Relaxed crystal structures

LuZn2GaO5 (P63/mmc), relaxed in r2SCAN:
{"group": "P6_3/mmc", "cell": {"a": 3.349, "c": 22.182}, "sites": [["Lu", "2a", 0, 0, 0], ["Ga", "2b", 0, 0, 0.25], ["Zn", "4f", "1/3", "2/3", 0.137], ["O", "4f", "1/3", "2/3", 0.049], ["O", "4e", 0, 0, 0.1623], ["O", "2c", "1/3", "2/3", 0.25]]}

LuGaO2 (P63/mmc), relaxed in r2SCAN:
{"group": "P6_3/mmc", "cell": {"a": 3.339, "c": 12.23}, "sites": [["Lu", "2a", 0, 0, 0], ["Ga", "2d", "1/3", "2/3", 0.75], ["O", "4f", "1/3", "2/3", 0.0916]]}

LuGaO2 (P63mc), relaxed in r2SCAN:
{"group": "P6_3mc", "cell": {"a": 3.342, "c": 13.33}, "sites": [["Lu", "2a", 0, 0, 0], ["Ga", "2b", "1/3", "2/3", 0.7147], ["O", "2b", "1/3", "2/3", 0.1058], ["O", "2b", "1/3", "2/3", 0.4364]]}

LuGaO3 (Pnma), relaxed in r2SCAN:
{"group": "Pnma", "cell": {"a": 11.597, "b": 3.431, "c": 5.955}, "sites": [["Lu", "4c", 0.9799, 0.25, 0.2525], ["Ga", "4c", 0.2524, 0.25, 0.5866], ["O", "4c", 0.2689, 0.25, 0.254], ["O", "4c", 0.0897, 0.25, 0.5592], ["O", "4c", 0.4153, 0.25, 0.6037]]}
